Relaxed structures: Fm-3m Al(100) on Pnma AlO2H(100)

6 cells of Al(100) on 4 of AlO2H(100), with [011] along [010]; the film is strained by +3.3% and +0.8% in the plane and −2.0% along its normal. The learned potential PET-MAD placed the film on the substrate, for up to three pairs of terminations. DFT then relaxed up to 6 Å on each side of the interface, with the rest of the substrate held and the rest of the film rigid, and the same atoms of each slab alone.

The interface (Al68H32O64), relaxed in r2SCAN+rVV10:
164
Lattice="5.6681 0 0 0 8.719 0 0 0 44.8" pbc="T T F"
H 0.71 1.529 7.118
H 3.544 1.529 7.118
H 0.71 5.888 7.118
H 3.544 5.888 7.118
O 0.71 0.562 7.151
O 3.544 0.562 7.151
O 0.71 4.921 7.151
O 3.544 4.921 7.151
Al 2.126 4.172 8.156
Al 4.96 4.172 8.156
Al 2.126 8.532 8.156
Al 4.96 8.532 8.156
O 0.709 3.039 8.565
O 3.543 3.039 8.565
O 0.709 7.399 8.565
O 3.543 7.399 8.565
O 2.126 0.897 9.598
O 4.96 0.897 9.598
O 2.126 5.257 9.598
O 4.96 5.257 9.598
Al 0.709 1.977 10.067
Al 3.543 1.977 10.067
Al 0.709 6.336 10.067
Al 3.543 6.336 10.067
H 2.124 3.987 10.601
H 4.958 3.987 10.601
H 2.124 8.346 10.601
H 4.958 8.346 10.601
O 2.126 3.042 10.922
O 4.96 3.042 10.922
O 2.126 7.401 10.922
O 4.96 7.401 10.922
O 0.709 1.313 11.941
O 3.542 1.313 11.941
O 0.709 5.672 11.941
O 3.542 5.672 11.941
H 0.709 0.367 12.282
H 3.542 0.367 12.282
H 0.709 4.727 12.282
H 3.542 4.727 12.282
Al 2.126 2.384 12.777
Al 4.96 2.384 12.777
Al 2.126 6.743 12.777
Al 4.96 6.743 12.777
O 0.709 3.457 13.291
O 3.542 3.457 13.291
O 0.709 7.817 13.291
O 3.542 7.817 13.291
O 2.126 1.278 14.268
O 4.96 1.278 14.268
O 2.126 5.637 14.268
O 4.96 5.637 14.268
Al 0.709 0.204 14.782
Al 3.542 0.204 14.782
Al 0.709 4.564 14.782
Al 3.542 4.564 14.782
H 2.126 2.547 15.277
H 4.96 2.547 15.277
H 2.126 6.907 15.277
H 4.96 6.907 15.277
O 2.126 3.492 15.618
O 4.96 3.492 15.618
O 2.126 7.852 15.618
O 4.96 7.852 15.618
O 0.709 0.867 16.629
O 3.542 0.867 16.629
O 0.709 5.227 16.629
O 3.542 5.227 16.629
H 0.709 1.812 16.971
H 3.542 1.812 16.971
H 0.709 6.172 16.971
H 3.542 6.172 16.971
Al 2.126 4.155 17.466
Al 4.96 4.155 17.466
Al 2.126 8.515 17.466
Al 4.96 8.515 17.466
O 0.709 3.082 17.979
O 3.542 3.082 17.979
O 0.709 7.441 17.979
O 3.542 7.441 17.979
O 2.126 0.902 18.957
O 4.96 0.902 18.957
O 2.126 5.262 18.957
O 4.96 5.262 18.957
Al 0.709 1.976 19.471
Al 3.542 1.976 19.471
Al 0.709 6.335 19.471
Al 3.542 6.335 19.471
H 2.126 3.992 19.966
H 4.96 3.992 19.966
H 2.126 8.351 19.966
H 4.96 8.351 19.966
O 2.126 3.047 20.307
O 4.96 3.047 20.307
O 2.126 7.406 20.307
O 4.96 7.406 20.307
O 0.708 1.316 21.321
O 3.543 1.316 21.321
O 0.709 5.671 21.315
O 3.543 5.67 21.315
H 0.708 0.368 21.631
H 3.542 0.368 21.631
H 0.709 4.723 21.624
H 3.543 4.723 21.624
Al 2.126 2.373 22.19
Al 4.96 2.374 22.19
Al 2.126 6.739 22.167
Al 4.96 6.739 22.168
O 0.709 7.808 22.643
O 3.543 7.809 22.644
O 0.709 3.452 22.66
O 3.542 3.452 22.66
O 2.125 1.29 23.666
O 4.959 1.29 23.667
O 2.126 5.667 23.659
O 4.96 5.667 23.66
Al 0.708 0.181 24.087
Al 3.542 0.181 24.087
Al 0.709 4.548 24.091
Al 3.543 4.548 24.091
H 2.125 7.132 25.024
H 4.959 7.132 25.023
O 2.127 3.857 25.113
O 4.961 3.854 25.111
O 2.124 8.103 25.071
O 4.958 8.103 25.071
H 2.128 2.96 25.468
H 4.962 2.952 25.454
Al 1.996 4.902 28.12
Al 4.83 4.901 28.119
Al 2.002 7.783 28.088
Al 4.836 7.784 28.088
Al 1.988 1.953 28.16
Al 4.822 1.954 28.16
Al 0.576 0.507 30.103
Al 3.41 0.507 30.103
Al 0.576 3.435 30.093
Al 3.41 3.435 30.093
Al 0.577 6.344 30.102
Al 3.411 6.344 30.102
Al 1.994 1.975 32.073
Al 4.828 1.975 32.073
Al 1.994 4.885 32.07
Al 4.828 4.885 32.07
Al 1.994 7.787 32.076
Al 4.828 7.787 32.076
Al 0.577 0.523 34.139
Al 3.411 0.523 34.139
Al 0.577 3.429 34.139
Al 3.411 3.429 34.139
Al 0.577 6.335 34.139
Al 3.411 6.335 34.139
Al 1.991 1.975 36.118
Al 4.825 1.975 36.118
Al 1.991 4.882 36.118
Al 4.825 4.882 36.118
Al 1.991 7.788 36.118
Al 4.825 7.788 36.118
Al 0.573 0.519 38.116
Al 3.407 0.519 38.116
Al 0.573 3.426 38.116
Al 3.407 3.426 38.116
Al 0.573 6.332 38.116
Al 3.407 6.332 38.116

The strained slab of Fm-3m Al(100) alone (Al36), relaxed in r2SCAN+rVV10:
36
Lattice="5.6681 0 0 0 8.719 0 0 0 23.04" pbc="T T F"
Al 1.985 1.971 6.501
Al 4.819 1.971 6.501
Al 1.985 4.878 6.501
Al 4.819 4.878 6.501
Al 1.985 7.784 6.501
Al 4.819 7.784 6.501
Al 0.568 0.518 8.477
Al 3.402 0.518 8.477
Al 0.568 3.424 8.477
Al 3.402 3.424 8.477
Al 0.568 6.331 8.477
Al 3.402 6.331 8.477
Al 1.985 1.971 10.455
Al 4.819 1.971 10.455
Al 1.985 4.878 10.455
Al 4.819 4.878 10.455
Al 1.985 7.784 10.455
Al 4.819 7.784 10.455
Al 0.569 0.519 12.514
Al 3.403 0.519 12.514
Al 0.569 3.425 12.514
Al 3.403 3.425 12.514
Al 0.569 6.331 12.514
Al 3.403 6.331 12.514
Al 1.983 1.971 14.494
Al 4.817 1.971 14.494
Al 1.983 4.878 14.494
Al 4.817 4.878 14.494
Al 1.983 7.784 14.494
Al 4.817 7.784 14.494
Al 0.565 0.515 16.491
Al 3.399 0.515 16.491
Al 0.565 3.421 16.491
Al 3.399 3.421 16.491
Al 0.565 6.328 16.491
Al 3.399 6.328 16.491
